Relaxed structures: amorphous Ta40Zr30Hf18Ti12 oxide

A learned potential made each cell by melting and quenching, and DFT then relaxed it at 0 K.

A cell of the glass, with its volume free (Hf6O68Ta12Ti4Zr9), relaxed in r2SCAN+rVV10:
99
Lattice="10.7413 0 0 0 10.7413 0 0 0 10.7413" pbc="T T T"
O 1.659 3.414 0.058
Ti 3.258 10.548 0.238
O 10.19 0.995 0.321
O 4.141 3.253 0.281
Ta 8.457 2.253 0.515
Ti 4.147 7.293 0.529
O 6.658 2.73 0.779
Ta 5.747 4.38 1.012
O 0.627 6.46 0.971
O 2.158 1.201 1.052
O 5.743 7.852 1.216
O 8.43 9.237 1.414
O 9.457 3.419 1.612
O 0.608 9.274 1.553
Ta 2.822 2.924 1.811
Ta 7.496 7.564 1.931
Hf 9.913 10.536 1.893
O 3.199 6.98 1.967
O 3.282 9.834 2.071
O 8.796 6.226 2.151
O 8.113 1.028 2.314
Zr 10.352 5.061 2.345
O 6.329 5.6 2.399
O 4.122 4.294 2.461
Hf 1.517 7.855 2.475
O 1.301 3.504 2.823
O 3.658 1.703 2.984
O 10.697 0.733 3.347
O 6.333 3.09 3.387
O 0.354 6.713 3.636
O 7.414 8.131 3.74
Ta 3.504 10.691 3.794
Ta 7.09 1.51 3.855
O 5.541 0.316 4.071
Zr 5.239 4.869 4.116
O 9.879 4.3 4.198
O 2.308 8.655 4.194
Zr 0.12 2.333 4.404
O 8.715 2.182 4.745
O 4.808 6.793 4.707
O 2.148 0.61 4.836
O 7.728 10.423 5.319
O 3.874 4.063 5.369
O 4.223 9.611 5.37
O 8.688 6.434 5.472
Ta 3.471 7.78 5.481
O 2.113 6.363 5.616
Hf 10.726 6.688 5.639
O 6.459 4.427 5.734
Zr 7.872 8.332 5.707
O 1.51 2.934 5.787
Hf 8.474 4.381 5.764
O 6.526 1.843 5.894
O 9.997 8.664 5.93
O 10.69 1.007 6.129
Ta 5.68 0.046 6.267
O 4.157 1.332 6.306
O 10.673 4.902 6.542
Zr 2.282 4.55 6.647
Zr 8.755 1.008 6.668
O 6.151 8.761 6.717
Hf 1.99 1.254 6.906
Hf 5.026 3.143 6.923
O 8.966 2.927 7.089
O 1.635 9.951 7.244
O 3.614 7.838 7.362
O 0.594 7.243 7.639
O 7.072 0.303 7.722
O 8.266 5.126 7.732
Ta 0.08 9.118 7.682
O 4.117 4.919 7.824
O 3.01 2.853 7.872
O 4.736 10.446 8.043
O 8.439 7.961 8.139
O 9.527 10.419 8.255
Zr 10.155 3.994 8.41
O 0.572 2.225 8.507
Ta 5.014 8.549 8.48
O 1.365 4.948 8.631
O 5.753 2.408 8.655
O 5.984 6.92 8.741
Ta 7.749 6.272 9.15
Ti 6.07 0.762 9.337
O 2.171 0.399 9.507
Zr 3.22 4.491 9.582
O 9.83 5.689 9.621
O 0.066 8.55 9.648
O 6.417 9.374 9.588
O 8.921 3.092 9.715
Ta 0.706 6.715 9.752
Zr 8.369 9.352 9.795
O 2.591 6.55 9.994
O 3.837 8.799 10.101
Ti 1.07 1.671 10.219
O 7.728 0.627 10.265
O 7.051 5.069 10.481
O 8.121 7.468 10.638
O 4.784 0.568 10.727
O 4.657 5.604 10.709

A cell of the glass, with its volume free (Hf5O66Ta12Ti4Zr9), relaxed in r2SCAN+rVV10:
96
Lattice="10.7707 0 0 0 10.7707 0 0 0 10.7707" pbc="T T T"
O 1.651 9.665 -0.001
O 9.453 9.009 0.626
O 1.14 1.63 0.806
Zr 7.981 4.075 0.802
O 4.078 1.463 1.183
O 6.318 3.092 1.184
O 4.456 8.955 1.182
O 7.466 0.135 1.331
Zr 4.366 3.417 1.264
Ti 5.101 7.15 1.334
Zr 5.304 10.755 1.332
O 1.385 4.841 1.393
O 9.604 3.194 1.516
Zr 2.335 8.543 1.594
O 9.374 6.333 1.66
O 4.961 5.318 2.018
O 6.684 7.518 1.993
Ta 0.115 2.087 2.325
O 0.841 7.558 2.318
O 9.926 0.583 2.641
O 3.581 7.135 2.632
O 2.511 10.148 2.711
O 7.67 4.86 2.861
Zr 0.378 5.742 2.891
O 3.371 3.688 3.096
Hf 8.041 0.202 3.316
O 5.894 0.28 3.289
Hf 8.19 7.212 3.321
O 8.525 9.099 3.536
O 0.452 3.615 3.629
O 1.461 1.467 3.817
Ta 3.949 5.552 3.769
O 8.257 2.23 3.911
Ta 7.218 3.739 4.297
O 1.923 5.623 4.258
O 9.746 6.269 4.313
O 5.668 2.604 4.52
Ta 2.363 10.585 4.535
Ta 2.112 3.24 4.635
O 5.68 5.287 4.629
O 4.16 10.05 4.831
O 1.156 9.119 4.902
Ta 5.323 0.826 5.11
O 3.394 1.64 5.249
O 3.899 7.012 5.215
O 7.467 7.162 5.195
O 7.191 0.291 5.424
O 3.418 4.392 5.533
O 8.096 4.36 5.799
Zr 5.699 6.799 6.145
Zr 9.179 6.211 6.292
O 9.94 10.724 6.301
O 1.385 2.91 6.372
O 0.395 5.325 6.499
Zr 2.383 6.063 6.479
O 1.965 10.727 6.534
Ta 0.386 9.352 6.681
O 9.867 7.983 6.858
Hf 8.348 0.961 6.978
O 4.938 0.391 7.098
O 6.902 2.427 7.19
O 9.436 2.64 7.44
O 1.824 7.812 7.445
Hf 2.722 1.576 7.482
O 7.176 5.946 7.482
O 4.334 5.99 7.514
O 6.053 8.245 7.678
O 4.152 2.933 7.852
Ta 0.174 3.813 7.871
O 9.327 5.012 8.019
Ta 7.662 3.889 8.085
O 2.17 4.868 8.247
O 7.555 10.538 8.313
Ta 5.479 9.893 8.385
O 0.972 2.032 8.56
Ti 4.214 4.47 8.635
O 0.702 9.776 8.574
O 3.821 9.125 8.827
O 6.029 4.574 9.061
Ti 6.725 6.715 9.201
Ti 2.145 8.527 9.199
O 2.836 0.705 9.261
O 7.918 8.164 9.634
O 8.095 3.156 9.744
O 0.164 4.153 9.721
Ta 1.007 0.605 9.938
O 9.813 0.564 9.933
O 0.145 6.94 9.868
O 5.972 10.39 10.155
Zr 1.625 5.37 10.317
O 5.333 6.89 10.278
Hf 8.232 10.241 10.333
O 3.518 4.305 10.414
O 7.955 5.826 10.359
O 2.593 7.265 10.501
Ta 9.349 7.276 10.76

A cell of the glass, with its volume free (Hf6O68Ta12Ti3Zr10), relaxed in r2SCAN+rVV10:
99
Lattice="10.8553 0 0 0 10.8553 0 0 0 10.8553" pbc="T T T"
O 4.952 2.98 0.039
O 2.042 8.328 0.114
O 3.104 0.987 0.243
O 5.916 10.84 0.225
O 1.154 5.919 0.447
O 7.05 4.927 0.867
O 10.218 8.116 0.888
O 3.092 4.694 1.025
Hf 6.329 1.761 1.105
Hf 5.047 9.18 1.055
O 0.494 10.809 1.091
O 8.365 10.817 1.391
Ta 1.08 4.335 1.637
Zr 5.079 4.798 1.552
O 9.937 5.62 1.553
O 4.908 7.126 1.723
O 8.04 2.591 1.792
O 2.194 2.65 1.803
O 10.295 3.271 1.944
O 3.453 9.864 1.897
Zr 2.253 0.568 2.106
Zr 9.79 1.234 2.102
Ta 8.492 4.439 2.107
O 5.296 2.951 2.488
O 6.526 9.055 2.481
O 7.763 6.59 2.729
Hf 9.494 7.496 2.669
O 6.22 0.74 2.887
O 1.375 4.863 3.365
O 0.552 1.084 3.498
O 5.525 5.334 3.498
Hf 5.9 7.378 3.532
O 9.444 9.241 3.583
O 3.41 0.757 3.841
Hf 7.561 10.279 3.77
O 8.942 1.028 3.903
O 8.533 4.395 3.905
O 10.708 6.973 4.133
Zr 5.19 1.847 4.326
O 4.505 8.886 4.262
O 1.597 9.421 4.309
O 4.073 3.486 4.846
O 7.259 8.406 4.864
Ti 10.854 8.82 5.044
Ta 3.283 9.992 4.964
O 10.552 3.256 5.185
Zr 0.763 5.273 5.235
Ta 10.586 1.3 5.257
O 6.573 3.218 5.27
O 6.595 0.323 5.378
Ta 5.35 4.733 5.404
O 5.213 6.779 5.482
O 2.48 6.035 5.848
O 10.177 10.319 5.796
Zr 8.574 3.879 5.885
O 7.239 5.57 6.079
O 4.213 0.708 6.16
O 1.34 1.095 6.278
O 9.887 5.421 6.388
O 8.919 1.826 6.513
Ta 6.847 7.438 6.497
O 0.327 7.802 6.522
O 2.926 9.417 6.784
O 5.771 9.105 6.904
O 1.451 4.139 7.055
Ta 5.922 0.241 7.213
O 4.622 4.724 7.196
O 8.435 7.9 7.373
Ti 2.971 5.317 7.467
Zr 2.569 0.53 7.79
O 6.367 1.966 7.766
Hf 10.017 6.865 7.791
O 8.133 3.873 8.024
Zr 4.285 8.539 8.194
O 5.965 7.063 8.266
Ta 8.267 2.101 8.37
O 2.987 6.976 8.423
O 7.445 10.637 8.437
O 4.458 10.635 8.514
O 10.256 2.325 8.704
Ta 0.766 3.606 8.793
O 2.443 2.249 8.868
O 10.717 5.244 9.049
O 1.476 10.332 9.077
O 2.621 4.677 9.314
O 0.087 7.798 9.368
O 8.646 6.392 9.84
O 9.629 10.04 9.938
Zr 6.635 6.693 10.128
O 7.816 1.602 10.22
O 4.519 8.226 10.172
Ta 7.854 10.336 10.349
O 4.941 5.662 10.447
Zr 3.032 6.488 10.467
Ta 0.625 9.433 10.492
Ta 3.051 2.791 10.73
O 1.014 3.305 10.687
Ti 10.304 6.575 10.654
O 7.111 8.585 10.684

A cell of the glass, with its volume free (Hf5O71Ta14Ti4Zr9), relaxed in r2SCAN+rVV10:
103
Lattice="10.9073 0 0 0 10.9073 0 0 0 10.9073" pbc="T T T"
O 2.608 8.987 0.026
Zr 1.138 7.275 0.061
O 3.379 0.833 0.422
O 0.548 1.585 0.418
O 6.518 1.402 0.527
O 8.977 1.299 0.929
O 7.436 4.974 0.947
O 7.308 9.428 0.941
O 1.37 5.442 1.201
O 9.539 6.174 1.229
O 4.548 5.534 1.329
Ta 7.528 0.2 1.642
Ta 2.912 10.442 1.59
O 3.585 3.214 1.806
Zr 4.978 7.536 1.805
Ta 10.699 1.102 2.037
O 4.462 9.481 1.978
O 0.692 7.747 2.09
O 0.959 10.359 2.06
O 6.869 7.21 2.194
O 9.328 10.431 2.491
Ta 0.246 5.849 2.632
Ta 8.088 5.831 2.591
Hf 5.184 4.206 2.826
O 1.067 2.324 2.959
O 9.779 4.509 2.998
O 3.271 7.308 3.081
O 3.153 0.572 3.156
O 7.219 4.166 3.321
O 6.941 0.459 3.411
O 9.429 1.933 3.39
Hf 10.63 9.074 3.415
Ta 2.863 2.434 3.469
O 9.685 7.084 3.513
O 5.039 2.348 3.79
O 3.365 4.303 4.036
O 5.163 5.886 3.955
O 1.261 5.689 4.188
O 0.008 0.09 4.335
Ti 9.041 3.489 4.466
O 7.514 6.369 4.479
Hf 8.714 0.284 4.63
Ta 3.142 6.209 4.574
O 8.867 9.189 4.622
Ta 5.98 1.621 5.292
O 7.845 2.249 5.263
O 4.84 8.053 5.347
O 0.21 8.461 5.347
O 2.532 2.01 5.423
O 10.641 3.089 5.545
O 9.282 5.077 5.468
Hf 9.008 7.332 5.503
Ta 6.021 6.451 5.715
Zr 0.642 1.319 5.85
O 7.042 10.838 5.896
O 2.289 7.254 5.995
O 4.644 0.431 6.191
O 4.193 5.744 6.286
O 7.177 7.936 6.302
O 5.609 3.023 6.367
O 1.999 10.46 6.439
O 9.604 0.555 6.526
Zr 5.655 9.457 6.451
Ti 10.668 4.704 6.768
Ta 1.388 8.754 6.852
O 6.643 5.38 7.111
O 1.537 4.921 7.18
O 9.988 6.653 7.177
Ti 3.153 1.166 7.343
O 1.348 1.686 7.824
Zr 2.846 6.19 7.902
O 3.312 8.411 7.927
O 10.823 9.518 7.96
O 10.198 3.809 8.165
O 8.536 8.909 8.232
Ti 9.356 10.691 8.173
O 4.028 2.392 8.271
Zr 5.831 3.861 8.257
O 5.73 8.825 8.326
O 1.139 7.512 8.457
O 6.495 1.894 8.782
O 3.561 10.884 8.768
O 4.311 5.086 8.911
Ta 9.986 7.713 8.867
O 9.834 1.319 9.102
O 7.586 4.108 9.393
Zr 0.441 2.693 9.546
O 7.968 10.811 9.534
Ta 4.05 9.09 9.578
O 8.222 7.014 9.742
O 10.564 6.044 9.857
Zr 7.12 8.941 9.857
Hf 4.858 1.343 9.958
Zr 8.124 2.069 10.042
O 2.133 3.59 10.148
O 2.775 6.356 10.107
O 5.429 10.303 10.216
O 10.575 8.588 10.441
O 5.001 3.373 10.453
Ta 8.787 5.235 10.498
O 9.712 3.538 10.654
O 5.18 7.857 10.656
Ta 3.569 4.587 10.767

A cell of the glass, with its volume free (Hf6O68Ta12Ti4Zr9), relaxed in r2SCAN+rVV10:
99
Lattice="10.5748 0 0 0 10.5748 0 0 0 10.5748" pbc="T T T"
O 6.32 0.404 0.039
O 10.022 0.313 0.144
O 4.243 7.506 0.241
O 8.263 2.666 0.46
O 4.412 2.767 0.54
O 1.673 8.112 0.627
O 0.074 2.666 0.724
Zr 5.969 8.894 0.714
O 2.197 0.385 0.768
O 8.173 9.31 0.823
Ta 6.262 2.247 0.88
Hf 9.549 4.512 0.862
Ta 4.845 5.879 0.863
O 3.276 4.978 1.251
O 9.515 7.128 1.399
O 4.094 9.601 1.498
O 6.436 6.863 1.57
Ta 9.242 1.257 1.671
O 6.047 4.085 1.828
Hf 0.888 6.993 2.062
O 7.391 1.28 2.214
O 0.467 5.046 2.348
O 8.36 4.868 2.424
O 5.051 1.604 2.498
Ta 8.653 8.454 2.49
O 2.47 2.387 2.585
Hf 4.09 3.586 2.642
O 6.673 9.323 2.646
Hf 3.236 0.458 2.674
O 9.975 2.243 3.034
O 9.35 10.278 3.008
O 4.826 5.635 3.1
Ta 6.924 5.689 3.227
O 2.472 7.386 3.336
O 10.481 8.222 3.397
Zr 0.938 3.466 3.534
Ti 6.191 0.282 3.671
O 7.923 7.201 3.73
O 1.64 10.441 3.753
O 2.711 4.71 4.042
O 4.488 10.394 4.165
Ta 3.648 6.572 4.499
O 4.69 3.268 4.637
Ta 0.13 9.818 4.618
O 7.066 1.614 4.74
O 5.438 7.23 4.77
O 7.206 4.741 4.898
O 1.939 2.509 5.104
O 6.818 9.789 5.14
O 10.359 3.825 5.182
O 9.998 0.812 5.479
O 10.092 6.44 5.513
Ti 3.148 3.71 5.806
O 9.149 9.057 5.785
Zr 6.237 3.11 5.959
Zr 8.944 4.958 6.138
O 3.432 8.048 6.075
O 1.045 8.908 6.096
O 3.327 5.624 6.169
Zr 5.527 8.702 6.229
Zr 7.992 0.436 6.313
Hf 0.349 2.37 6.585
O 8.594 2.544 6.666
O 1.742 0.794 6.791
Ti 9.997 7.734 6.795
O 6.186 1.407 7.026
O 4.533 3.498 7.148
O 4.335 10.146 7.115
O 1.843 3.694 7.241
Ta 2.449 9.761 7.234
O 8.456 6.672 7.381
O 7.179 4.359 7.52
O 0.996 6.557 7.693
Ti 3.517 6.791 7.704
O 5.327 7.029 7.674
O 6.871 9.566 7.701
O 10.001 4.228 7.866
O 9.937 8.737 8.448
O 8.09 0.842 8.587
O 10.494 1.83 8.562
Ta 1.119 4.999 8.623
O 2.776 8.247 8.601
Ta 5.635 0.538 8.68
Zr 8.298 2.958 8.7
O 4.036 1.448 8.826
O 3.09 5.357 8.839
Zr 7.072 6.153 8.77
O 1.887 10.379 9.071
Hf 4.087 3.434 9.196
O 6.253 2.566 9.418
Zr 8.526 9.563 9.392
O 4.739 9.551 9.59
O 2.074 3.062 9.683
O 7.113 7.932 9.701
O 5.45 5.112 9.814
O 8.309 4.899 9.857
Ta 1.063 1.495 10.06
O 0.431 5.387 10.321
Ta 2.929 9.262 10.435

A cell of the glass, with its volume free (Hf6O68Ta12Ti3Zr10), relaxed in r2SCAN+rVV10:
99
Lattice="10.7383 0 0 0 10.7383 0 0 0 10.7383" pbc="T T T"
O 0.491 4.317 0.022
O 6.946 7.687 0.016
O 5.445 9.855 0.072
Ta 10.685 7.746 0.223
O 9.417 0.437 0.336
O 0.939 9.37 0.289
O 9.299 6.114 0.422
Zr 2.836 9.812 0.716
O 5.809 5.128 0.806
Hf 10.038 2.47 0.939
O 2.664 3.387 0.879
Ta 7.428 6.12 0.973
O 9.159 8.579 1.278
O 1.015 6.797 1.377
Ta 4.518 6.729 1.539
O 0.947 1.594 1.703
O 3.611 8.316 1.736
O 5.084 1.624 1.777
Hf 1.469 4.878 1.835
Ti 3.205 1.877 1.943
O 7.346 10.291 1.962
O 8.369 2.377 2.158
O 3.444 5.446 2.169
O 2.772 0.126 2.431
O 10.439 3.963 2.392
O 6.245 7.109 2.38
O 8.044 5.496 2.836
Zr 6.729 1.369 2.981
Ta 8.886 9.57 2.967
Ti 0.973 0.995 3.432
O 0.006 9.906 3.469
O 2.514 2.39 3.644
Zr 8.919 3.734 3.734
O 1.546 5.553 3.741
O 6.817 3.272 3.89
O 8.376 8.189 4.012
O 8.36 0.339 4.056
O 10.326 1.903 4.113
Zr 6.976 6.684 4.34
O 2.587 8.311 4.305
O 5.053 6.701 4.712
O 5.986 1.243 4.89
O 5.303 9.321 4.945
O 1.636 0.409 5.105
O 10.097 4.82 5.225
Hf 1.019 9.158 5.269
Ta 1.419 5.834 5.503
Ta 3.984 8.075 5.536
O 7.129 4.992 5.643
O 8.604 2.765 5.747
O 4.382 3.253 5.728
Ta 6.202 3.07 5.784
O 0.28 7.319 5.791
Hf 9.23 0.789 5.886
Zr 2.611 2.135 5.871
O 1.529 3.973 6.153
O 3.835 0.559 6.338
O 2.996 6.451 6.28
O 7.452 7.359 6.35
O 7.777 10.155 6.369
O 10.19 9.78 6.508
Zr 5.796 10.577 6.526
O 0.185 1.831 6.629
Ta 10.31 3.577 6.666
O 2.413 9.144 6.707
O 6.648 1.749 7.193
O 4.722 8.865 7.329
Ta 7.326 5.759 7.495
Zr 8.676 8.666 7.459
O 6.177 4.092 7.739
O 8.746 4.182 7.813
O 2.528 1.811 8.015
Ta 2.991 10.501 7.992
O 9.045 1.094 8.192
O 8.933 6.617 8.206
O 5.754 6.537 8.276
O 0.377 4.194 8.351
O 4.85 0.371 8.609
O 1.169 10.436 8.553
O 7.031 9.2 8.666
Zr 7.415 2.636 8.937
O 3.329 4.493 9.014
Ta 10.316 0.281 9.339
Hf 5.213 8.378 9.264
O 9.472 9.145 9.412
Hf 5.139 4.902 9.512
Ta 9.73 5.104 9.476
O 0.295 6.686 9.475
O 3.305 9.201 9.463
Zr 2.015 3.167 9.6
O 7.478 5.183 9.698
O 0.442 1.839 9.943
O 5.574 2.876 9.899
O 7.092 0.949 10.109
O 8.976 3.324 10.176
Ti 5.187 1.009 10.307
O 4.339 6.771 10.354
O 3.279 1.029 10.717
Zr 7.681 9.755 10.697
